Relaxed surfaces of Ag2CdGeTe3Se (Cm)

Miller indices refer to the conventional cell with roughly a = 8.9 Å, b = 9.0 Å, c = 7.7 Å, beta = 124.9°. A slab's termination, or an adsorbate's site, needn't be the most stable one. Unless it was free, the lattice is the bulk crystal's, which may come from another functional.

A (31-1) slab (8 Ag, 4 Cd, 4 Ge, 4 Se and 12 Te atoms), relaxed in r2SCAN+rVV10 with the first 12 atoms held:
32
Lattice="7.6542 0 0 -0.0721 11.6495 0 0 0 24.7722" pbc="T T F"
Ag 6.324 0.133 10.818
Se 3.833 0.858 11.096
Cd 5.203 7.657 11.344
Te 2.543 8.547 11.805
Ag 3.925 3.271 12.085
Te 1.423 4.436 12.163
Ge 2.622 11.026 12.609
Te 0.215 0.036 13.072
Ag 1.203 6.83 13.522
Se 6.366 7.555 13.8
Cd 0.154 2.705 14.048
Te 5.149 3.595 14.509
Te 2.531 10.064 7.402
Ge 4.391 8.353 7.963
Se 0.972 5.785 8.218
Ag 3.442 6.042 8.67
Te 7.426 1.964 8.881
Cd 2.108 0.526 9.13
Ag 1.347 8.233 9.234
Te 6.362 9.362 9.435
Ge 0.138 4.352 9.887
Te 5.266 4.985 10.355
Ag 6.493 9.999 14.849
Te 3.848 11.125 14.919
Ge 5.226 6.107 15.256
Ag 3.131 2.138 15.54
Te 2.758 6.604 15.882
Cd 1.943 9.293 15.871
Se 0.843 2.293 16.54
Ag 0.822 4.783 16.657
Te 7.27 9.251 17.41
Te 6.601 6.527 17.516

A (22-3) slab (10 Ag, 5 Cd, 5 Ge, 5 Se and 15 Te atoms), relaxed in r2SCAN+rVV10 with the first 8 atoms held:
40
Lattice="6.215 0 0 -0.072 17.698 0 0 0 23.5383" pbc="T T F"
Te 2.858 1.059 11.585
Te 3.155 5.529 11.712
Cd 1.428 7.786 11.711
Ge 1.33 16.573 11.683
Ag 1.612 12.115 11.816
Te 2.922 14.516 11.85
Se 3.066 9.95 11.894
Ag 1.45 3.404 11.954
Te 3.152 1.08 6.669
Te 2.994 10.132 7.005
Te 3.045 14.331 7.325
Se 3.349 5.508 7.593
Cd 2.04 3.18 7.986
Ge 1.956 12.163 8.047
Ag 2.178 7.776 8.093
Ag 1.968 16.777 8.058
Ag 4.241 1.041 9.153
Te 5.997 7.745 9.406
Ge 4.651 5.499 9.546
Ag 4.15 9.848 9.493
Te 6.149 11.999 9.552
Cd 4.742 14.551 9.644
Te 5.99 3.273 9.706
Se -0.044 16.776 9.72
Te 5.802 12.246 13.722
Cd 4.619 0.944 13.803
Ge 4.522 9.975 13.848
Te -0.062 16.372 13.887
Se 6.038 3.353 14.043
Te 5.953 7.794 13.97
Ag 4.381 5.518 14.217
Ag 4.07 14.43 14.411
Ge 1.778 3.295 15.29
Ag 1.957 7.765 15.51
Cd 1.787 12.426 15.493
Ag 2.098 16.491 15.576
Te 3.269 10.052 16.09
Te 3.053 1.288 16.18
Te 2.736 5.337 16.402
Se 2.912 14.366 16.687

A (11-1) slab (6 Ag, 3 Cd, 3 Ge, 3 Se and 9 Te atoms), relaxed in r2SCAN+rVV10 with the first 10 atoms held:
24
Lattice="6.215 0 0 -3.0977 6.9994 0 0 0 29.9448" pbc="T T F"
Te 2.858 0.051 11.658
Ag 1.45 2.163 12.743
Te 3.155 4.256 13.179
Cd 1.428 6.4 13.885
Se -0.051 1.398 14.736
Ag -1.505 3.479 15.341
Te -0.196 5.749 16.125
Ge 1.31 0.755 16.611
Te 2.766 2.86 17.201
Ag 1.358 4.972 18.287
Te 3.133 1.692 6.92
Ag 1.525 0.01 8.11
Cd 1.937 3.283 8.763
Ag 4.14 0.978 9.362
Se 2.969 5.693 9.418
Te -0.266 2.851 10.531
Ge -1.701 4.977 11.095
Te 0.037 0.015 18.748
Cd 4.455 2.076 19.35
Se -0.411 4.344 20.171
Ag -1.521 6.649 21.093
Ge 1.671 4.102 21.213
Te 2.986 1.915 21.755
Te 2.286 6.182 22.435

A (31-2) slab (8 Ag, 4 Cd, 4 Ge, 4 Se and 12 Te atoms), relaxed in r2SCAN+rVV10 with the first 12 atoms held:
32
Lattice="7.6542 0 0 -0.0182 11.7089 0 0 0 24.5891" pbc="T T F"
Te 5.13 3.194 10.455
Cd 0.136 4.156 10.74
Te 6.526 10.916 10.871
Ag 1.391 0.102 11.622
Te 0.197 6.756 11.885
Ge 2.676 7.553 12.008
Se 1.3 2.527 12.581
Ag 3.791 3.243 12.883
Te 2.597 9.897 13.146
Cd 5.256 10.858 13.43
Te 4.011 5.91 13.562
Ag 6.512 6.805 14.313
Se 6.198 0.847 7.191
Te 0.22 7.263 7.552
Ag 0.653 1.918 8.127
Te 1.327 4.703 8.179
Cd 2.02 9.089 8.767
Te 2.602 0.187 9.041
Ge 5.198 0.828 9.235
Ag 3.655 5.199 9.441
Ag 6.886 8.401 9.844
Se 3.966 7.715 10.004
Te 5.38 1.775 14.514
Ge 0.238 2.554 14.744
Se 6.384 9.221 15.299
Cd 2.214 6.293 15.631
Ag 1.375 10.072 15.705
Te 7.56 4.829 16.004
Ag 3.748 0.613 16.327
Te 1.131 0.98 16.593
Ge 4.641 9.985 16.771
Te 2.762 8.308 17.439
